Relaxed surfaces of RuIr2 (P63/mmc)

Miller indices refer to the conventional cell with roughly a = 2.7 Å, c = 13.0 Å. A slab's termination, or an adsorbate's site, needn't be the most stable one. Unless it was free, the lattice is the bulk crystal's, which may come from another functional.

A (31-42) slab (64 Ir and 32 Ru atoms), relaxed in r2SCAN:
96
Lattice="9.8195 0 0 -4.5321 13.1327 0 0 0 25.0446" pbc="T T F"
Ir 1.413 7.508 7.468
Ru 8.639 3.103 7.589
Ir 0.285 0.952 7.809
Ru 2.981 9.572 7.946
Ir 1.46 11.874 7.87
Ir 0.294 5.217 8.118
Ir -1.14 7.482 8.056
Ru 6.119 3.026 8.214
Ir 7.554 0.834 8.291
Ir -1.066 11.708 8.43
Ru 0.415 9.578 8.505
Ir 6.098 7.386 8.62
Ir 7.512 5.181 8.688
Ru 3.484 2.988 8.781
Ir 4.859 0.831 8.913
Ir -3.715 11.682 8.986
Ir 3.456 7.301 9.097
Ru -2.288 9.532 9.174
Ir 4.89 5.119 9.31
Ru 0.78 2.924 9.357
Ir 2.251 0.754 9.509
Ir 3.464 11.627 9.565
Ru 4.858 9.455 9.766
Ir 2.246 5.026 9.937
Ir 0.758 7.273 9.907
Ru 7.918 2.871 10.001
Ir 9.424 0.672 10.254
Ir 0.768 11.54 10.308
Ru 2.286 9.387 10.41
Ru 5.271 2.82 10.64
Ir -1.919 7.241 10.552
Ir -0.398 4.927 10.674
Ir 6.772 0.633 10.915
Ir -1.911 11.518 10.941
Ir 5.277 7.179 11.142
Ru -0.422 9.326 11.135
Ru 2.642 2.752 11.281
Ir 6.774 4.886 11.338
Ir 4.148 0.571 11.526
Ir 5.279 11.434 11.557
Ir 2.646 7.112 11.786
Ru -3.036 9.277 11.763
Ir 4.142 4.838 11.934
Ru 0.023 2.679 11.987
Ir 1.511 0.516 12.191
Ir 2.655 11.375 12.216
Ru 4.144 9.213 12.377
Ir 0 7.05 12.45
Ir 1.511 4.779 12.594
Ru 7.186 2.616 12.668
Ir 8.675 0.454 12.828
Ir 0 11.313 12.853
Ir 7.188 6.991 13.111
Ru 1.488 9.15 13.058
Ru 4.547 2.552 13.282
Ir -1.135 4.717 13.259
Ir 6.051 0.395 13.488
Ir -2.638 11.258 13.519
Ir 4.556 6.943 13.706
Ru -1.131 9.077 13.764
Ru 1.933 2.504 13.91
Ir 6.053 4.65 13.903
Ir 3.422 0.311 14.104
Ir 4.559 11.197 14.129
Ir 1.909 6.903 14.37
Ru 6.059 9.009 14.404
Ir 3.43 4.589 14.493
Ru -0.775 2.442 14.635
Ir 0.742 0.289 14.737
Ir 1.906 11.158 14.79
Ru 3.412 8.958 15.043
Ir 0.752 4.557 15.137
Ir -0.736 6.803 15.107
Ru 6.472 2.375 15.278
Ir 7.866 0.203 15.48
Ir -0.74 11.075 15.535
Ir 6.44 6.71 15.735
Ru 0.73 8.905 15.688
Ru 3.799 2.297 15.871
Ir 7.874 4.528 15.948
Ir 5.225 0.148 16.059
Ir -3.348 10.998 16.132
Ru -1.973 8.842 16.264
Ir 5.232 4.444 16.425
Ir 3.818 6.648 16.357
Ru 1.095 2.251 16.54
Ir 2.577 0.121 16.615
Ru 5.211 8.804 16.831
Ir 3.776 10.995 16.754
Ir 1.217 6.612 16.927
Ir 2.651 4.347 16.989
Ru 8.349 2.258 17.099
Ir 1.225 10.877 17.235
Ir -4.482 13.088 17.174
Ru 2.691 8.726 17.456
Ir 0.098 4.321 17.577

A (21-30) slab (48 Ir and 24 Ru atoms), relaxed in r2SCAN:
72
Lattice="7.2055 0 0 0 13.0673 0 0 0 24.5231" pbc="T T F"
Ru 1.527 3.267 7.394
Ir 1.524 7.621 7.444
Ir 1.524 11.98 7.444
Ir 2.976 1.119 7.627
Ir 2.976 5.415 7.627
Ru 3.034 9.801 7.608
Ru 6.29 3.267 8.155
Ir 6.274 7.676 8.218
Ir 6.274 11.925 8.218
Ir 0.417 1.112 8.375
Ir 0.417 5.422 8.375
Ru 0.528 9.801 8.392
Ir 3.714 7.644 8.941
Ir 3.714 11.957 8.941
Ru 3.641 3.267 8.972
Ir 5.093 1.125 9.198
Ir 5.093 5.409 9.198
Ru 5.095 9.801 9.295
Ru 1 3.267 9.872
Ir 1.037 7.664 9.957
Ir 1.037 11.937 9.957
Ru 2.604 9.801 10.143
Ir 2.562 1.118 10.187
Ir 2.562 5.416 10.187
Ru 5.649 3.267 10.74
Ir 5.647 7.651 10.809
Ir 5.647 11.95 10.809
Ir 7.168 1.129 11.072
Ir 7.168 5.405 11.072
Ru 7.179 9.801 11.1
Ru 3.097 3.267 11.662
Ir 3.091 7.666 11.691
Ir 3.091 11.935 11.691
Ir 4.605 1.124 11.947
Ir 4.605 5.41 11.947
Ru 4.623 9.801 11.948
Ru 0.524 3.267 12.575
Ir 0.541 7.658 12.576
Ir 0.541 11.943 12.576
Ir 2.055 1.133 12.832
Ir 2.055 5.401 12.832
Ru 2.05 9.801 12.861
Ru 5.174 3.267 13.424
Ir 5.184 7.663 13.451
Ir 5.184 11.938 13.451
Ir 6.706 1.117 13.714
Ir 6.706 5.416 13.714
Ru 6.704 9.801 13.783
Ir 2.584 7.652 14.336
Ir 2.584 11.949 14.336
Ru 2.543 3.267 14.38
Ir 4.11 1.13 14.567
Ir 4.11 5.404 14.567
Ru 4.147 9.801 14.651
Ru 0.051 3.267 15.229
Ir 0.054 7.658 15.325
Ir 0.054 11.943 15.325
Ir 1.433 1.111 15.582
Ir 1.433 5.423 15.582
Ru 1.506 9.801 15.551
Ru 4.619 3.267 16.131
Ir 4.73 7.645 16.148
Ir 4.73 11.956 16.148
Ir 6.079 1.142 16.305
Ir 6.079 5.391 16.305
Ru 6.063 9.801 16.368
Ru 2.112 3.267 16.915
Ir 2.17 7.653 16.896
Ir 2.17 11.948 16.896
Ir 3.623 1.087 17.079
Ir 3.623 5.446 17.079
Ru 3.619 9.801 17.129

A (21-32) slab (48 Ir and 24 Ru atoms), relaxed in r2SCAN:
72
Lattice="7.2055 0 0 -2.0587 13.1884 0 0 0 25.0102" pbc="T T F"
Ir 1.476 7.482 7.471
Ir 0.45 0.882 7.681
Ru 6.162 3.035 7.666
Ru 3.026 9.553 7.872
Ir 1.571 11.793 7.979
Ir 0.436 5.137 8.137
Ir -0.993 7.371 8.238
Ir 5.153 0.729 8.382
Ru 3.731 2.899 8.446
Ru 0.525 9.497 8.661
Ir -0.958 11.618 8.744
Ir 5.086 5.054 8.944
Ir 3.66 7.236 8.913
Ir 2.552 0.672 9.228
Ru 1.061 2.809 9.243
Ru 5.083 9.373 9.547
Ir 3.677 11.541 9.527
Ir 2.549 4.911 9.759
Ir 1.024 7.139 9.939
Ru 5.647 2.704 10.119
Ir -0.012 0.512 10.173
Ru 2.572 9.251 10.386
Ir 1.032 11.409 10.47
Ir -0.019 4.745 10.736
Ir 5.637 7.053 10.803
Ir 4.614 0.418 11.044
Ru 3.084 2.596 11.006
Ru -0.027 9.139 11.349
Ir -1.562 11.288 11.357
Ir 4.609 4.672 11.61
Ir 3.079 6.935 11.642
Ir 2.047 0.303 11.913
Ru 0.539 2.456 11.925
Ru 4.615 9.027 12.191
Ir 3.089 11.184 12.209
Ir 2.044 4.559 12.465
Ir 0.529 6.822 12.545
Ir 6.69 0.197 12.801
Ru 5.164 2.353 12.819
Ru 2.034 8.925 13.085
Ir 0.526 11.078 13.097
Ir -0.506 4.446 13.368
Ir 5.17 6.709 13.4
Ir 4.135 0.093 13.653
Ru 2.6 2.242 13.661
Ru -0.511 8.785 14.004
Ir 5.165 10.963 13.966
Ir 4.142 4.327 14.207
Ir 2.592 6.635 14.274
Ir -0.517 13.16 14.54
Ru 0.002 2.129 14.624
Ir 2.585 10.869 14.837
Ru 4.132 8.676 14.892
Ir 1.55 4.242 15.071
Ir 0.025 6.47 15.251
Ru 4.696 2.008 15.463
Ir 4.043 13.028 15.483
Ru 1.512 8.572 15.767
Ir 0.022 10.708 15.782
Ir 6.119 4.144 16.097
Ir 4.693 6.326 16.067
Ru 2.049 1.884 16.349
Ir 1.472 12.951 16.267
Ru -1.158 8.481 16.564
Ir 4.626 10.652 16.628
Ir 3.567 4.01 16.772
Ir 2.138 6.244 16.873
Ir -1.056 12.776 17.031
Ru 6.753 1.828 17.138
Ru 3.617 8.346 17.344
Ir 2.124 10.499 17.329
Ir 1.097 3.899 17.539

A (31-41) slab (64 Ir and 32 Ru atoms), relaxed in r2SCAN:
96
Lattice="9.8195 0 0 2.6437 13.0837 0 0 0 24.9821" pbc="T T F"
Ru 1.425 3.193 7.39
Ir 2.914 1.076 7.706
Ir 11.267 7.563 7.661
Ir 2.893 5.357 7.863
Ir 11.278 11.942 7.867
Ru 8.755 3.159 8.012
Ru 2.951 9.706 8.058
Ir 0.36 0.972 8.196
Ir 8.729 7.564 8.254
Ir 10.102 5.314 8.368
Ir 8.757 11.834 8.434
Ru 6.098 3.156 8.587
Ru 10.205 9.711 8.615
Ir 7.495 1.014 8.82
Ir 6.13 7.544 8.825
Ir 7.518 5.298 9.019
Ir 6.114 11.829 8.984
Ru 3.428 3.117 9.157
Ru 7.537 9.681 9.283
Ir 4.877 0.97 9.42
Ir 3.506 7.504 9.353
Ir 4.865 5.26 9.607
Ir 3.465 11.803 9.589
Ru 0.735 3.096 9.814
Ru 4.871 9.653 9.872
Ir 10.588 7.481 10.119
Ir 2.24 0.918 10.164
Ir 10.588 11.771 10.321
Ir 2.255 5.198 10.366
Ru 7.901 3.079 10.458
Ru 2.299 9.604 10.543
Ir 9.408 0.916 10.832
Ir 7.919 7.455 10.757
Ir 9.409 5.179 11.038
Ir 7.916 11.751 10.953
Ru 5.28 3.048 11.089
Ru 9.408 9.576 11.242
Ir 5.283 7.416 11.346
Ir 6.78 0.885 11.445
Ir 6.782 5.155 11.648
Ir 5.284 11.695 11.568
Ru 2.659 3.006 11.797
Ru 6.795 9.554 11.881
Ir 2.652 7.394 12.027
Ir 4.144 0.853 12.109
Ir 2.66 11.671 12.234
Ir 4.146 5.125 12.309
Ru 9.824 2.988 12.482
Ru 4.149 9.507 12.5
Ir 1.495 0.824 12.748
Ir 9.828 7.37 12.673
Ir 9.83 11.642 12.873
Ir 1.502 5.101 12.955
Ru 7.179 2.941 13.101
Ru 11.315 9.489 13.185
Ir 7.192 7.34 13.334
Ir 8.69 0.8 13.414
Ir 7.194 11.61 13.537
Ir 8.691 5.079 13.636
Ru 4.566 2.919 13.74
Ir 4.565 7.316 13.944
Ru 8.694 9.447 13.893
Ir 6.058 0.744 14.03
Ir 6.054 5.04 14.225
Ir 4.566 11.579 14.15
Ru 1.855 2.891 14.439
Ru 6.073 9.416 14.524
Ir 1.899 7.297 14.616
Ir 3.386 0.724 14.661
Ir 11.734 11.577 14.818
Ir 3.386 5.014 14.863
Ru 9.103 2.842 15.11
Ru 3.42 9.399 15.168
Ir 0.689 0.692 15.394
Ir 9.108 7.235 15.376
Ir 10.468 4.991 15.629
Ir 9.096 11.525 15.562
Ru 6.437 2.814 15.699
Ru 10.545 9.378 15.825
Ir 7.86 0.666 15.998
Ir 6.456 7.197 15.963
Ir 7.844 4.951 16.158
Ir 6.479 11.481 16.162
Ru 3.769 2.784 16.367
Ru 7.876 9.339 16.395
Ir 5.217 0.661 16.548
Ir 3.872 7.181 16.615
Ir 5.245 4.931 16.728
Ir 3.794 11.523 16.786
Ru 1.203 2.789 16.924
Ru 5.219 9.336 16.97
Ir 2.696 0.553 17.115
Ir 11.081 7.138 17.119
Ir 2.707 4.932 17.321
Ir 11.06 11.419 17.276
Ru 2.73 9.302 17.593

A (31-43) slab (64 Ir and 32 Ru atoms), relaxed in r2SCAN:
96
Lattice="9.8195 0 0 -1.8884 13.2139 0 0 0 24.8781" pbc="T T F"
Ru 1.483 3.128 7.391
Ir 2.924 0.919 7.506
Ir 4.049 7.528 7.466
Ru 8.759 2.994 7.986
Ir 2.935 5.198 8.007
Ir 1.5 7.462 8.049
Ru 5.604 9.561 8.033
Ir 4.148 11.843 8.038
Ir 0.387 0.856 8.075
Ir 7.602 0.728 8.613
Ru 6.125 2.909 8.586
Ir 0.334 5.138 8.571
Ir 8.734 7.329 8.606
Ru 3.028 9.549 8.593
Ir 1.553 11.688 8.588
Ru 3.435 2.843 9.128
Ir 6.101 7.226 9.087
Ir 4.883 0.684 9.223
Ir 7.535 5.029 9.194
Ir -1.097 11.616 9.19
Ru 0.352 9.469 9.265
Ir 6.109 11.536 9.743
Ru 0.722 2.759 9.793
Ir 4.889 4.92 9.81
Ru 7.498 9.354 9.836
Ir 3.398 7.174 9.886
Ir 2.266 0.569 9.953
Ru 7.932 2.675 10.403
Ir 0.723 7.096 10.53
Ru 4.926 9.257 10.49
Ir 3.403 11.433 10.465
Ir 9.408 0.46 10.58
Ir 2.252 4.778 10.552
Ru 5.282 2.593 11.061
Ir 7.921 7.022 11.116
Ir 0.736 11.347 11.137
Ir 6.792 0.394 11.185
Ir -0.406 4.701 11.209
Ru 2.218 9.168 11.206
Ir 7.924 11.252 11.729
Ru 2.671 2.475 11.771
Ir 6.788 4.645 11.805
Ir 5.29 6.916 11.755
Ru -0.393 9.077 11.837
Ir 4.161 0.299 11.862
Ru 0.015 2.375 12.437
Ir 2.639 6.82 12.411
Ru 6.783 8.993 12.441
Ir 5.292 11.16 12.375
Ir 1.506 0.208 12.503
Ir 4.159 4.548 12.467
Ru 7.191 2.291 13.041
Ir 2.637 11.069 13.016
Ir 8.693 0.116 13.149
Ir 1.508 4.452 13.123
Ir 0.01 6.723 13.073
Ru 4.127 8.893 13.107
Ir 6.062 0.021 13.741
Ru 4.58 2.2 13.672
Ir 7.204 6.667 13.669
Ir 0.006 10.974 13.693
Ir 8.697 4.346 13.762
Ru 1.516 8.775 13.818
Ir 6.075 4.272 14.348
Ir 4.546 6.59 14.326
Ir 7.21 10.908 14.298
Ru 1.872 2.111 14.388
Ir 1.507 13.149 14.413
Ru -1.134 8.693 14.475
Ir 4.532 10.799 14.925
Ru 9.12 2.014 15.042
Ir 3.4 4.194 14.993
Ir 1.909 6.448 15.068
Ru 6.076 8.609 15.085
Ir -1.199 13.046 15.135
Ru 6.446 1.899 15.613
Ir -0.737 6.339 15.684
Ir 1.915 10.684 15.655
Ir 6.007 12.966 15.688
Ir 0.697 4.142 15.791
Ru 3.363 8.525 15.75
Ru 3.77 1.819 16.286
Ir 7.883 4.039 16.272
Ir 6.464 6.23 16.307
Ru 0.673 8.459 16.292
Ir -0.804 10.64 16.265
Ir 3.357 12.894 16.291
Ru 1.194 1.807 16.846
Ir 5.298 3.906 16.829
Ir 6.411 10.512 16.803
Ir 0.762 12.739 16.841
Ir 3.863 6.17 16.871
Ru 7.858 8.374 16.892
Ir 2.749 3.84 17.413
Ir 3.874 10.449 17.372
Ru 5.315 8.24 17.487
